Relaxed structures: amorphous Ni50B30W20

A learned potential made each cell by melting and quenching, and DFT then relaxed it at 0 K.

A cell of the glass, with its volume free (30 B, 50 Ni and 20 W atoms), relaxed in r2SCAN:
100
Lattice="10.0509 0 0 0 10.0509 0 0 0 10.0509" pbc="T T T"
Ni 1.345 4.398 0.037
W 8.806 4.054 0.064
Ni 7.272 7.74 0.05
Ni 10.013 6.41 0.171
B 8.965 1.659 0.272
Ni 6.004 4.839 0.299
B 5.805 1.183 0.364
B 0.503 2.572 0.4
W 3.349 0.723 0.519
B 1.543 9.413 0.576
Ni 7.755 0.048 0.814
Ni 5.428 9.15 0.762
Ni 3.036 7.999 1.002
B 1.765 6.437 1.104
Ni 4.508 2.973 1.204
Ni 7.347 2.341 1.448
B 8.712 7.814 1.418
Ni 0.215 0.569 1.563
B 4.927 7.317 1.583
Ni 2.093 2.988 1.739
W 3.618 5.377 1.734
Ni 7.958 5.896 1.665
Ni 0.66 8.085 1.732
B 5.895 6.024 2.232
W 0.495 5.043 2.288
Ni 9.654 2.68 2.397
B 4.355 8.861 2.414
B 8.153 4.085 2.47
W 5.48 1.024 2.613
B 3.308 1.589 2.59
Ni 6.042 4.065 2.628
Ni 2.322 9.712 2.662
B 8.086 0.852 2.815
W 6.741 8.044 2.812
B 1.56 1.494 2.932
Ni 8.996 9.136 2.941
Ni 1.932 6.886 3.208
Ni 3.89 3.307 3.514
Ni 9.359 6.818 3.544
Ni 4.495 6.967 3.598
B 0.889 8.627 3.655
W 7.605 2.574 4.138
W 1.42 3.306 4.267
Ni 9.216 4.507 4.34
W 7.03 5.676 4.258
Ni 4.897 9.337 4.253
W 0.044 0.878 4.414
B 5.566 3.557 4.569
Ni 2.872 5.285 4.589
B 0.871 5.689 4.572
Ni 2.726 8.54 4.678
W 2.977 1.019 4.836
W 7.382 9.845 4.806
B 7.908 7.672 4.919
Ni 5.451 1.438 5.146
Ni 9.793 8.504 5.235
B 9.521 2.859 5.366
B 3.796 7.034 5.401
Ni 4.994 5.337 5.599
Ni 5.933 7.661 5.587
W 3.603 3.269 6.058
Ni 1.794 6.942 6.109
W 9.236 6.26 6.161
Ni 8.34 1.595 6.353
Ni 1.576 9.639 6.403
Ni 4.162 9.509 6.528
B 9.503 10.004 6.518
Ni 1.218 4.668 6.579
W 6.261 3.22 6.706
B 3.153 5.458 6.761
W 0.823 1.999 6.882
Ni 6.861 5.761 6.92
B 4.773 1.343 7.02
Ni 8.159 8.478 7.014
Ni 6.554 0.397 7.166
W 8.815 3.911 7.321
Ni 4.059 7.233 7.276
Ni 2.946 1.281 7.862
Ni 0.388 7.496 7.951
Ni 6.089 8.013 8.022
B 0.412 9.513 8.004
Ni 4.811 5.043 8.089
Ni 2.669 3.778 8.232
Ni 8.757 0.439 8.425
B 0.211 5.373 8.393
B 6.92 4.371 8.627
Ni 8.362 6.256 8.589
W 2.583 8.859 8.591
Ni 4.928 0.038 8.749
B 9.574 2.369 8.741
W 4.824 2.621 8.899
W 2.386 6.242 8.912
B 6.388 6.223 8.899
Ni 7.298 2.241 9.027
B 7.018 9.461 8.976
Ni 0.967 0.914 9.34
B 2.257 2.477 9.664
Ni 4.706 6.915 9.7
B 3.87 4.519 9.821
Ni 9.703 8.822 9.819

A cell of the glass, with its volume free (30 B, 50 Ni and 20 W atoms), relaxed in r2SCAN:
100
Lattice="10.0752 0 0 0 10.0752 0 0 0 10.0752" pbc="T T T"
Ni 2.02 2.863 0.01
B 1.851 6.928 0.011
B 8.496 2.833 0.083
Ni 10.018 1.203 0.293
W 6.306 3.644 0.267
B 6.872 9.106 0.334
Ni 7.279 1.139 0.376
B 4.694 6.027 0.513
Ni 0.899 8.683 0.537
Ni 2.353 0.566 0.594
Ni 0.059 3.847 0.93
Ni 6.746 6.175 0.981
W 4.84 0.099 1.165
W 2.735 5.023 1.158
W 3.277 7.831 1.499
W 8.583 8.023 1.465
W 0.54 6.267 1.634
B 5.833 1.983 1.668
Ni 3.69 2.573 1.666
B 7.206 9.767 1.908
B 0.721 0.09 1.959
Ni 5.961 8.175 2.196
Ni 8.913 0.641 2.331
Ni 1.082 2.043 2.301
W 8.076 3.053 2.303
B 6.664 4.772 2.294
Ni 4.895 5.855 2.559
Ni 8.454 5.642 2.68
B 0 4.289 2.841
B 3.758 4.206 2.914
Ni 1.06 8.415 2.923
B 4.76 1.439 3.031
W 2.776 0.304 3.067
Ni 5.512 3.334 3.155
B 6.883 6.78 3.156
B 4.386 8.727 3.196
Ni 6.74 1.159 3.351
Ni 2.557 6.275 3.366
B 9.468 7.406 3.486
Ni 1.936 3.953 3.624
W 7.88 9.008 4.014
Ni 0.317 0.324 4.19
Ni 9.939 2.859 4.182
B 8.553 1.226 4.332
B 8.772 4.521 4.325
Ni 6.665 4.988 4.334
Ni 0.361 5.732 4.33
B 1.615 1.95 4.446
Ni 4.977 0.011 4.528
Ni 3.646 2.342 4.451
Ni 2.942 8.332 4.547
Ni 5.539 7.49 4.597
Ni 4.105 4.86 4.727
Ni 7.78 2.953 5.052
B 2.308 5.435 5.148
W 8.14 6.676 5.202
Ni 0.26 8.12 5.255
W 2.462 0.418 5.846
W 5.587 3.166 5.8
B 6.308 9.008 5.816
Ni 7.015 0.869 5.937
B 5.507 5.761 5.902
W 1.664 3.505 6.239
W 9.688 1.633 6.34
Ni 3.679 6.766 6.314
B 2.057 8.187 6.395
W 9.348 4.402 6.593
Ni 1.358 6.225 6.603
Ni 8.175 8.922 6.642
Ni 4.36 8.965 6.574
Ni 3.706 2.328 7.024
Ni 6.963 4.92 7.019
Ni 6.272 7.339 7
Ni 0.559 9.531 7.113
Ni 4.097 4.679 7.177
B 5.542 1.655 7.485
B 4.163 0.547 7.642
W 9.208 6.915 7.56
B 8.314 0.45 7.724
Ni 1.81 1.342 8.11
W 7.537 2.518 8.062
B 5.522 3.498 8.109
B 4.639 7.756 8.089
B 2.487 3.338 8.281
W 6.259 9.822 8.284
B 9.888 0.901 8.429
Ni 1.429 7.804 8.367
Ni 10.048 2.956 8.661
W 1.172 5.147 8.876
Ni 5.758 5.732 8.877
Ni 3.421 9.297 8.946
Ni 3.447 6.515 9.019
Ni 9.09 9.211 9.079
B 1.157 9.843 9.081
Ni 7.486 7.489 9.21
Ni 4.397 1.679 9.374
Ni 3.996 4.106 9.42
W 8.546 5.098 9.424
B 9.924 7.07 9.721
Ni 5.254 7.921 9.939

A cell of the glass, with its volume free (30 B, 50 Ni and 20 W atoms), relaxed in r2SCAN:
100
Lattice="10.0583 0 0 0 10.0583 0 0 0 10.0583" pbc="T T T"
B 9.855 5.445 0.027
B 9.324 7.249 0.014
Ni 1.797 2.303 0.338
Ni 4.035 5.593 0.399
Ni 6.359 4.64 0.47
B 2.543 7.06 0.599
B 9.805 8.899 0.755
W 8.866 3.339 0.899
W 7.221 8.224 0.934
W 4.505 8.265 0.895
W 8.095 0.626 1.008
B 5.258 1.894 0.979
Ni 3.771 3.36 1.242
Ni 8.287 5.925 1.199
Ni 1.952 8.813 1.397
W 3.422 0.734 1.464
Ni 0.504 0.768 1.55
W 1.551 4.572 1.537
Ni 0.603 6.889 1.473
B 6.721 2.586 1.56
Ni 5.894 6.377 1.985
B 4.877 4.739 2.271
W 5.885 0.196 2.432
Ni 6.96 4.295 2.724
W 3.223 6.568 2.739
Ni 9.84 8.867 2.744
Ni 9.59 5.129 2.896
Ni 0.085 2.818 2.97
B 3.937 8.965 2.955
B 3.447 4.24 3.149
Ni 7.972 7.344 3.143
B 9.29 0.854 3.204
Ni 7.712 2.079 3.162
Ni 2.475 2.377 3.343
W 5.023 2.604 3.364
B 0.972 1.082 3.473
Ni 5.62 8.007 3.625
Ni 2.156 9.598 3.635
B 3.931 0.612 3.664
Ni 7.865 9.712 3.927
B 8.582 3.712 4.132
Ni 1.689 4.635 4.071
W 1.033 7.188 4.311
W 5.163 5.479 4.419
Ni 7.768 5.539 4.523
B 9.06 8.241 4.598
B 9.884 5.066 4.807
Ni 3.538 7.941 4.838
Ni 0.134 9.96 4.92
W 5.699 0.092 5.129
Ni 8.531 1.652 5.238
W 6.51 3.335 5.337
B 2.902 5.872 5.262
W 0.761 2.486 5.433
Ni 3.023 0.931 5.505
Ni 3.497 3.698 5.483
Ni 7.283 7.967 5.508
B 1.888 9.007 5.573
B 5.341 7.982 5.74
B 4.718 2.024 5.821
Ni 9.309 6.681 5.936
Ni 8.815 4.077 6.182
B 1.279 0.387 6.54
W 1.216 4.862 6.589
Ni 4.491 6.446 6.598
Ni 6.969 5.894 6.683
Ni 7.98 9.866 6.818
Ni 4.005 9.097 6.904
W 2.09 7.257 6.997
Ni 0.18 8.782 7.018
B 8.252 7.718 7.319
B 3.935 1.08 7.36
Ni 8.004 2.177 7.413
Ni 5.058 3.182 7.423
Ni 5.848 0.86 7.499
B 9.887 3.064 7.512
B 6.91 4.067 7.457
W 1.976 2.16 7.707
Ni 3.31 4.718 7.879
W 6.083 8.303 8.045
B 1.232 0.006 8.248
Ni 9.84 6.521 8.235
Ni 5.579 5.382 8.443
Ni 8.465 4.345 8.637
B 7.492 0.444 8.727
Ni 3.787 7.344 8.763
Ni 7.62 6.626 9.012
Ni 8.753 8.894 9.003
W 9.703 1.45 9.134
Ni 0.667 3.901 9.12
Ni 3.255 9.795 9.058
Ni 4.076 2.003 9.295
Ni 1.82 5.885 9.31
Ni 1.22 8.267 9.276
W 6.676 2.544 9.38
B 4.6 3.927 9.37
B 2.702 3.917 9.603
Ni 5.741 0.158 9.876
B 1.542 0.276 9.939
B 5.785 6.725 9.905

A cell of the glass, with its volume free (30 B, 50 Ni and 20 W atoms), relaxed in r2SCAN:
100
Lattice="10.0839 0 0 0 10.0839 0 0 0 10.0839" pbc="T T T"
B 9.94 4.924 0.176
Ni 4.664 0.542 0.277
Ni 9.752 9.022 0.376
W 2.381 9.127 0.438
Ni 2.132 4.624 0.579
B 6.536 4.992 0.562
Ni 3.835 2.806 0.71
Ni 7.392 8.007 0.657
Ni 6.265 2.841 0.901
Ni 0.218 3.135 0.915
W 0.928 6.858 1.113
Ni 4.764 7.933 1.153
B 2.702 1.209 1.278
Ni 4.67 5.143 1.312
B 3.216 6.467 1.365
Ni 8.4 1.606 1.531
Ni 8.179 4.13 1.517
B 8.266 9.603 1.493
Ni 0.729 0.835 1.585
W 6.301 0.121 2.209
B 4.95 1.861 2.179
Ni 6.736 6.353 2.244
B 0.65 9.002 2.248
B 6.307 4.408 2.332
Ni 2.163 2.823 2.385
Ni 10.06 5.073 2.451
Ni 3.754 0.181 2.562
W 8.913 7.582 2.694
W 2.628 8.018 2.836
Ni 2.543 5.227 2.992
B 4.857 8.656 3.049
Ni 4.52 3.602 3.171
W 7.013 2.518 3.437
W 9.883 2.58 3.417
W 8.952 0.066 3.545
W 4.656 6.477 3.584
Ni 1.739 0.673 3.653
B 0.989 6.471 3.661
B 0.846 4.421 4.08
Ni 6.49 8.537 4.177
Ni 4.814 1.42 4.281
B 7.361 6.696 4.276
B 6.684 0.448 4.421
Ni 6.367 4.922 4.375
Ni 0.681 8.511 4.37
Ni 9.401 5.9 4.704
W 2.567 2.92 4.788
B 2.236 7.309 4.941
Ni 3.981 8.568 4.933
B 5.265 3.305 5.052
B 8.622 1.898 5.183
Ni 8.2 3.803 5.331
Ni 1.816 5.428 5.431
Ni 4.144 4.935 5.562
Ni 3.065 0.637 5.745
B 9.453 9.042 5.707
W 0.464 0.835 5.767
B 7.652 5.765 5.818
Ni 7.944 0.126 5.901
Ni 6.556 2.02 5.914
Ni 0.378 3.479 5.922
Ni 8.086 7.73 5.901
B 2.153 8.872 5.866
W 5.654 7.03 6.221
Ni 5.611 9.818 6.372
Ni 4.334 2.729 6.709
W 0.451 7.39 6.797
B 3.795 9.131 6.855
W 6.388 4.377 7.01
W 3.087 7.019 7.034
B 1.054 4.874 7.157
Ni 9.123 5.205 7.205
Ni 2.058 2.273 7.269
W 8.531 2.217 7.526
B 7.529 6.482 7.538
B 7.153 0.419 7.697
B 4.654 5.618 7.744
Ni 2.91 4.474 7.754
B 0.471 1.312 7.923
Ni 3.984 0.828 8.022
W 9.255 9.375 7.951
W 1.863 9.629 7.984
Ni 6.909 8.428 8.167
B 5.713 0.002 8.584
W 6.076 2.204 8.61
Ni 0.373 3.539 8.586
B 3.584 2.702 8.733
Ni 1.179 5.882 8.809
Ni 4.304 8.575 8.778
Ni 6.179 6.31 9.137
B 0.878 7.924 9.1
Ni 4.899 4.251 9.196
Ni 7.882 4.35 9.198
W 8.924 6.783 9.322
Ni 3.532 6.34 9.479
Ni 9.714 1.249 9.631
Ni 2.015 1.662 9.599
Ni 7.48 0.25 9.782
B 8.101 2.455 9.852
B 5.888 8.971 9.973

A cell of the glass, with its volume free (30 B, 50 Ni and 20 W atoms), relaxed in r2SCAN:
100
Lattice="10.0561 0 0 0 10.0561 0 0 0 10.0561" pbc="T T T"
B 7.152 6.57 0.008
B 5.588 5.619 0.146
Ni 3.58 5.668 0.318
Ni 8.944 5.667 0.449
B 0.082 0.956 0.598
Ni 1.135 4.386 0.606
Ni 4.03 1.132 0.836
B 9.223 9.379 0.768
B 7.538 3.243 0.901
W 5.223 3.483 0.915
Ni 5.514 7.571 1.165
B 6.12 1.196 1.252
Ni 8.278 1.229 1.27
Ni 7.92 7.882 1.277
B 2.072 8.206 1.358
Ni 0.195 7.646 1.496
B 5.227 9.656 1.566
B 0.206 5.584 1.863
B 3.639 7.522 1.895
Ni 1.051 9.923 1.942
Ni 0.744 2.256 2.016
W 6.869 5.297 2.003
W 2.968 3.507 2.091
Ni 2.055 6.228 2.122
Ni 8.971 3.911 2.198
Ni 3.367 9.549 2.304
B 2.501 1.284 2.408
Ni 4.418 5.769 2.605
Ni 6.833 9.949 2.715
Ni 6.855 2.706 2.757
B 6.832 7.627 2.861
Ni 9.059 9.183 2.984
W 4.751 1.427 3.222
Ni 0.941 4.398 3.319
W 8.861 6.492 3.389
Ni 8.943 1.541 3.494
B 0.638 8.152 3.45
Ni 5.065 8.363 3.467
Ni 2.599 7.998 3.697
B 2.796 5.156 3.759
Ni 1.208 9.994 4.242
Ni 2.415 2.259 4.274
Ni 6.179 6.258 4.251
W 4.714 3.955 4.432
B 8.191 0.069 4.572
W 7.685 4.212 4.572
Ni 1.123 6.479 4.569
Ni 7.349 8.321 4.67
B 6.333 2.337 4.759
Ni 0.039 2.99 4.948
B 9.769 5.066 5.103
W 3.639 9.936 5.147
Ni 6.241 0.285 5.19
B 9.767 0.925 5.235
W 3.869 6.559 5.3
Ni 9.711 8.338 5.288
B 4.876 1.748 5.511
B 5.452 8.249 5.468
Ni 8.062 1.977 5.716
B 1.841 1.056 5.837
W 1.937 4.406 5.78
Ni 8.311 6.426 5.819
Ni 1.948 8.191 6.167
B 0.667 9.861 6.26
B 4.15 4.551 6.572
W 6.144 5.65 6.7
Ni 8.53 9.978 6.696
W 3.223 2.442 6.885
W 6.087 3.107 6.965
W 0.479 6.319 7.029
W 8.858 4.124 7.084
B 8.542 7.932 7.095
Ni 6.612 8.645 7.107
W 0.359 1.872 7.277
Ni 5.139 0.611 7.363
W 4.179 8.381 7.391
Ni 2.269 0.021 7.698
B 8.131 1.961 7.8
Ni 0.139 8.716 7.8
W 3.096 6.124 7.875
B 7.112 0.313 8.181
Ni 1.426 4.048 8.286
Ni 8.202 6.366 8.286
B 1.986 8.021 8.274
Ni 4.774 4.503 8.64
Ni 5.688 6.982 8.774
B 9.891 5.143 8.867
B 3.759 0.316 8.982
Ni 9.069 0.532 9.045
Ni 4.486 2.211 8.959
Ni 7.892 8.588 9.09
Ni 7.141 4.44 9.269
Ni 6.834 1.945 9.404
W 1.878 1.826 9.616
Ni 1.179 6.637 9.558
Ni 5.659 9.731 9.605
W 9.377 2.993 9.679
B 3.085 3.778 9.665
Ni 1.147 9.247 9.799
Ni 3.471 8.416 9.951

A cell of the glass, with its volume free (30 B, 50 Ni and 20 W atoms), relaxed in r2SCAN:
100
Lattice="10.0848 0 0 0 10.0848 0 0 0 10.0848" pbc="T T T"
B 9.373 7.496 0.028
W 9.312 9.741 0.06
W 3.38 1.54 0.233
Ni 4.135 4.062 0.208
W 3.543 8.804 0.207
B 0.927 1.845 0.293
Ni 9.693 3.769 0.401
B 9.044 1.881 0.486
W 7.007 8.119 0.54
Ni 7.045 5.519 1.042
Ni 1.856 3.588 1.145
Ni 0.931 7.92 1.129
Ni 5.55 2.093 1.193
W 2.884 6.104 1.246
Ni 1.531 0.08 1.29
B 5.419 9.781 1.429
B 5.898 3.954 1.505
Ni 7.735 3.122 1.621
W 7.468 0.652 1.741
B 0.77 5.219 1.658
Ni 9.164 6.377 1.802
B 2.143 1.838 2.062
Ni 10.074 1.93 2.207
Ni 5.197 5.62 2.3
Ni 4.829 7.973 2.261
B 2.753 8.089 2.401
W 3.876 3.464 2.674
W 3.725 0.404 2.816
Ni 9.523 9.686 2.777
B 1.987 4.69 2.938
Ni 9.807 4.178 3.001
B 6.177 9.356 2.985
Ni 1.191 6.58 3.106
B 1.256 0.716 3.215
B 9.738 7.813 3.157
Ni 7.496 7.759 3.289
W 7.425 4.944 3.392
Ni 1.498 8.975 3.76
B 7.784 9.824 3.8
Ni 1.857 2.534 3.914
Ni 5.989 2.907 3.935
Ni 8.234 1.915 3.954
W 3.48 6.286 3.983
B 5.933 6.507 4.077
B 3.393 8.505 4.08
B 5.334 4.865 4.257
Ni 9.276 6.272 4.277
B 4.07 1.95 4.463
B 9.998 2.89 4.486
Ni 6.166 0.543 4.629
Ni 5.312 8.292 4.578
Ni 1.397 4.757 4.89
Ni 0.214 0.967 4.968
Ni 9.414 8.638 5.023
Ni 3.773 0.083 5.237
Ni 3.896 3.886 5.242
Ni 8.709 4.126 5.301
B 8.254 0.345 5.395
Ni 1.513 7.136 5.535
Ni 7.364 6.273 5.736
Ni 5.048 6.092 6.028
Ni 7.206 8.731 5.964
Ni 2.65 1.972 6.187
Ni 5.083 1.99 6.193
B 3.044 5.838 6.174
B 5.305 9.453 6.268
Ni 0.492 3.078 6.441
Ni 3.668 8.004 6.441
W 1.643 9.473 6.396
Ni 8.251 2.065 6.473
B 2.378 3.938 6.494
W 6.419 3.953 6.495
Ni 9.589 6.027 6.521
B 0.105 7.936 6.789
B 1.054 1.343 7.233
Ni 6.6 0.501 7.32
Ni 1.505 5.432 7.33
W 9.257 9.978 7.384
B 6.266 5.9 7.604
Ni 3.936 4.683 7.718
W 3.948 0.491 7.843
W 8.816 4.13 7.872
W 8.324 7.59 7.988
W 5.657 8.128 8.16
B 2.793 8.693 8.197
B 5.706 1.933 8.419
B 4.305 2.871 8.477
Ni 9.836 2.044 8.641
W 2.007 3.14 8.655
Ni 3.036 6.794 8.669
Ni 0.87 8.128 8.672
B 7.45 9.554 8.839
Ni 1.556 0.351 8.937
W 6.307 4.084 9.063
Ni 7.543 1.709 9.243
B 6.719 6.381 9.175
W 0.89 5.729 9.622
Ni 8.562 5.718 9.572
Ni 5.699 0.186 9.662
Ni 4.974 6.44 10.081
